Relaxed structures from a DFT study of N on O's site next to interstitial H in TiO2 (I41/amd)

They can include metastable forms, forms that only their symmetry keeps from distorting, and reference structures, such as a clean host or a free molecule. Many lattices were held, and may come from another functional. Learned potentials proposed many of the starting structures, and made any amorphous part.

A supercell with the defect (1 H, 1 N, 47 O and 24 Ti atoms), relaxed in r2SCAN:
73
Lattice="0 0 -9.5809 7.5551 -7.5551 0 -9.4438 -1.8888 4.7904" pbc="T T T"
Ti 3.769 -4.709 -8.375
Ti -0.005 -0.937 -8.384
O 1.902 -4.616 -7.951
O -1.893 -0.913 -7.973
O -0.012 -4.676 -6.377
O 3.783 -4.739 -6.386
O -0.004 -0.971 -6.405
O -3.772 -0.923 -6.381
Ti 1.896 -8.509 -5.987
Ti -1.888 -4.726 -5.971
Ti 1.89 -4.709 -5.99
Ti -1.881 -0.942 -5.987
O -1.897 -6.604 -5.57
O 1.859 -6.613 -5.599
O 5.677 -6.61 -5.573
O -5.67 -2.841 -5.569
O -1.918 -2.827 -5.576
O 1.895 -2.837 -5.574
O -1.87 -8.494 -4.003
O 1.899 -8.501 -4.001
O -5.626 -4.72 -3.999
O -1.896 -4.719 -3.998
O 1.911 -4.729 -4.001
O -1.854 -0.937 -3.994
Ti -1.889 -6.606 -3.59
Ti 1.867 -6.61 -3.604
Ti 5.644 -6.602 -3.59
Ti -5.67 -2.827 -3.588
Ti -1.896 -2.82 -3.592
Ti 1.883 -2.844 -3.588
O -3.778 -6.643 -3.181
O 0 -6.612 -3.206
O 3.777 -6.627 -3.186
O 0.001 -2.855 -3.186
O -7.551 -2.841 -3.186
O -3.776 -2.825 -3.18
O -1.885 -6.597 -1.597
O 1.883 -6.606 -1.623
O 5.661 -6.607 -1.606
O -5.668 -2.809 -1.599
O -1.894 -2.809 -1.612
O 1.888 -2.84 -1.598
Ti -3.782 -6.616 -1.201
Ti -0.009 -6.614 -1.189
Ti 3.772 -6.615 -1.201
Ti -7.554 -2.83 -1.199
Ti -3.77 -2.834 -1.197
Ti -0.001 -2.842 -1.2
O -0.084 -8.512 -0.788
O -3.794 -4.721 -0.796
O -0.076 -4.708 -0.786
O 3.783 -4.725 -0.781
O -3.782 -0.94 -0.775
O -0.025 -0.933 -0.798
O -3.794 -6.611 0.786
N 0.327 -6.612 0.831
O 3.666 -6.612 0.8
O -7.551 -2.862 0.783
O -3.721 -2.845 0.79
O 0.005 -2.804 0.778
H 1.35 -6.611 0.906
Ti -0.034 -8.542 1.225
Ti -3.796 -4.726 1.194
Ti -0.037 -4.683 1.22
Ti -3.785 -0.956 1.209
O 1.904 -8.62 1.631
O -1.881 -8.437 1.599
O -1.878 -4.799 1.596
O -5.663 -4.721 1.61
O -0.009 -8.528 3.202
O -3.774 -4.71 3.174
Ti -1.886 -8.503 3.604
Ti -5.659 -4.723 3.6

A supercell with the defect (1 H, 1 N, 47 O and 24 Ti atoms), relaxed in HSE06:
73
Lattice="0 0 -9.5809 7.5551 -7.5551 0 -9.4438 -1.8888 4.7904" pbc="T T T"
Ti 3.772 -4.708 -8.376
Ti -0.005 -0.936 -8.384
O -1.892 -0.925 -7.963
O 1.906 -4.638 -7.941
O -0.011 -4.681 -6.388
O 3.786 -4.733 -6.394
O -0.003 -0.963 -6.414
O -3.771 -0.928 -6.392
Ti 1.9 -8.506 -5.986
Ti -1.887 -4.726 -5.969
Ti 1.895 -4.707 -5.991
Ti -1.881 -0.943 -5.987
O -1.895 -6.604 -5.562
O 1.867 -6.614 -5.585
O 5.674 -6.61 -5.564
O -5.667 -2.84 -5.561
O -1.911 -2.827 -5.565
O 1.892 -2.84 -5.567
O -1.879 -8.494 -4.012
O 1.9 -8.502 -4.009
O -5.637 -4.72 -4.01
O -1.893 -4.719 -4.009
O 1.904 -4.729 -4.009
O -1.865 -0.938 -4.004
Ti -1.887 -6.605 -3.593
Ti 1.865 -6.611 -3.603
Ti 5.639 -6.602 -3.59
Ti -5.671 -2.827 -3.589
Ti -1.896 -2.818 -3.592
Ti 1.881 -2.846 -3.591
O -3.776 -6.632 -3.17
O 0.001 -6.613 -3.201
O 3.778 -6.62 -3.176
O -7.551 -2.835 -3.177
O -3.776 -2.83 -3.171
O 0.001 -2.848 -3.176
O -1.881 -6.6 -1.608
O 1.884 -6.608 -1.63
O 5.661 -6.606 -1.616
O -5.668 -2.816 -1.611
O -1.894 -2.812 -1.621
O 1.889 -2.836 -1.612
Ti -3.78 -6.616 -1.2
Ti -0.009 -6.615 -1.188
Ti 3.774 -6.614 -1.199
Ti -7.553 -2.827 -1.2
Ti -3.771 -2.835 -1.198
Ti 0 -2.844 -1.201
O -0.071 -8.514 -0.78
O -3.788 -4.721 -0.784
O -0.065 -4.706 -0.779
O 3.782 -4.724 -0.772
O -3.781 -0.942 -0.768
O -0.021 -0.932 -0.787
O -3.786 -6.611 0.778
N 0.296 -6.612 0.825
O 3.691 -6.612 0.788
O -7.546 -2.864 0.772
O -3.738 -2.844 0.78
O 0.011 -2.802 0.769
H 1.316 -6.611 0.911
Ti -0.038 -8.546 1.227
Ti -3.798 -4.726 1.195
Ti -0.04 -4.679 1.224
Ti -3.785 -0.957 1.207
O 1.906 -8.597 1.64
O -1.881 -8.454 1.609
O -1.879 -4.779 1.605
O -5.662 -4.728 1.619
O -0.008 -8.529 3.192
O -3.774 -4.712 3.166
Ti -1.886 -8.507 3.604
Ti -5.659 -4.722 3.599

A supercell with the defect (1 H, 1 N, 47 O and 24 Ti atoms), relaxed in PBEsol:
73
Lattice="0 0 -9.5809 7.5551 -7.5551 0 -9.4438 -1.8888 4.7904" pbc="T T T"
Ti 3.765 -4.708 -8.374
Ti -0.006 -0.938 -8.384
O -1.893 -0.918 -7.974
O 1.902 -4.618 -7.949
O -0.014 -4.679 -6.379
O 3.782 -4.734 -6.385
O -0.005 -0.968 -6.407
O -3.773 -0.921 -6.382
Ti 1.897 -8.507 -5.986
Ti -1.887 -4.727 -5.97
Ti 1.889 -4.709 -5.99
Ti -1.88 -0.944 -5.987
O -1.908 -6.605 -5.569
O 1.857 -6.611 -5.598
O 5.672 -6.61 -5.573
O -5.676 -2.84 -5.568
O -1.92 -2.827 -5.574
O 1.883 -2.835 -5.572
O -1.866 -8.496 -4.004
O 1.905 -8.501 -4.002
O -5.626 -4.72 -4
O -1.889 -4.72 -3.998
O 1.912 -4.728 -4.003
O -1.852 -0.938 -3.996
Ti -1.893 -6.606 -3.59
Ti 1.866 -6.608 -3.603
Ti 5.642 -6.602 -3.59
Ti -5.673 -2.826 -3.589
Ti -1.897 -2.819 -3.591
Ti 1.88 -2.842 -3.588
O -3.78 -6.647 -3.181
O 0 -6.617 -3.203
O 3.777 -6.626 -3.186
O 0.002 -2.853 -3.185
O -7.551 -2.84 -3.184
O -3.776 -2.831 -3.179
O -1.887 -6.594 -1.6
O 1.883 -6.603 -1.624
O 5.66 -6.607 -1.608
O -5.67 -2.804 -1.598
O -1.895 -2.805 -1.613
O 1.887 -2.841 -1.599
Ti -3.783 -6.617 -1.201
Ti -0.011 -6.616 -1.19
Ti 3.773 -6.615 -1.202
Ti -7.553 -2.829 -1.197
Ti -3.77 -2.834 -1.198
Ti 0 -2.844 -1.198
O -0.102 -8.509 -0.785
O -3.798 -4.72 -0.795
O -0.093 -4.711 -0.785
O 3.785 -4.725 -0.779
O -3.783 -0.94 -0.773
O -0.03 -0.934 -0.796
O -3.788 -6.611 0.784
N 0.355 -6.612 0.824
O 3.656 -6.613 0.799
O -7.533 -2.859 0.783
O -3.723 -2.846 0.789
O 0.022 -2.807 0.777
H 1.392 -6.609 0.903
Ti -0.034 -8.534 1.223
Ti -3.799 -4.726 1.194
Ti -0.04 -4.689 1.217
Ti -3.788 -0.957 1.21
O 1.904 -8.621 1.633
O -1.88 -8.437 1.599
O -1.878 -4.804 1.595
O -5.663 -4.729 1.612
O -0.009 -8.522 3.202
O -3.774 -4.702 3.173
Ti -1.885 -8.505 3.604
Ti -5.658 -4.723 3.6

A supercell with the defect (1 H, 1 N, 47 O and 24 Ti atoms), relaxed in RPBE:
73
Lattice="0 0 -9.5809 7.5551 -7.5551 0 -9.4438 -1.8888 4.7904" pbc="T T T"
Ti 3.762 -4.71 -8.375
Ti -0.008 -0.941 -8.385
O 1.899 -4.579 -7.96
O -1.895 -0.887 -7.984
O 3.78 -4.751 -6.378
O -0.016 -4.671 -6.364
O -0.004 -0.985 -6.399
O -3.774 -0.913 -6.366
Ti 1.897 -8.509 -5.987
Ti -1.889 -4.729 -5.968
Ti 1.89 -4.707 -5.992
Ti -1.878 -0.941 -5.987
O -1.907 -6.605 -5.576
O 1.848 -6.611 -5.615
O 5.685 -6.611 -5.581
O -5.678 -2.841 -5.575
O -1.931 -2.826 -5.588
O 1.9 -2.834 -5.579
O -1.851 -8.496 -3.993
O 1.893 -8.5 -3.992
O -5.602 -4.72 -3.988
O -1.907 -4.72 -3.986
O 1.928 -4.728 -3.992
O -1.827 -0.936 -3.983
Ti -1.896 -6.607 -3.586
Ti 1.864 -6.608 -3.608
Ti 5.644 -6.601 -3.589
Ti -5.674 -2.827 -3.587
Ti -1.897 -2.818 -3.593
Ti 1.88 -2.841 -3.587
O -3.782 -6.667 -3.193
O -0.002 -6.603 -3.215
O 3.778 -6.643 -3.198
O -7.551 -2.856 -3.196
O 0.002 -2.874 -3.195
O -3.776 -2.812 -3.189
O -1.889 -6.588 -1.586
O 1.883 -6.604 -1.62
O 5.661 -6.613 -1.594
O -5.671 -2.794 -1.583
O -1.894 -2.805 -1.605
O 1.888 -2.848 -1.582
Ti -3.784 -6.617 -1.201
Ti -0.004 -6.615 -1.19
Ti 3.773 -6.617 -1.205
Ti -7.552 -2.829 -1.195
Ti -3.766 -2.833 -1.198
Ti 0.001 -2.845 -1.197
O -0.107 -8.505 -0.799
O -3.808 -4.719 -0.812
O -0.091 -4.715 -0.791
O 3.788 -4.727 -0.793
O -3.785 -0.939 -0.78
O -0.023 -0.936 -0.812
O -3.817 -6.61 0.793
N 0.381 -6.614 0.837
O 3.63 -6.612 0.812
O -7.569 -2.857 0.795
O -3.683 -2.847 0.801
O -0.015 -2.809 0.789
H 1.409 -6.611 0.889
Ti -0.037 -8.529 1.224
Ti -3.799 -4.724 1.193
Ti -0.042 -4.697 1.219
Ti -3.79 -0.956 1.212
O 1.904 -8.661 1.622
O -1.879 -8.396 1.587
O -1.877 -4.845 1.583
O -5.664 -4.701 1.601
O -0.01 -8.524 3.21
O -3.774 -4.703 3.179
Ti -1.883 -8.502 3.607
Ti -5.656 -4.722 3.601
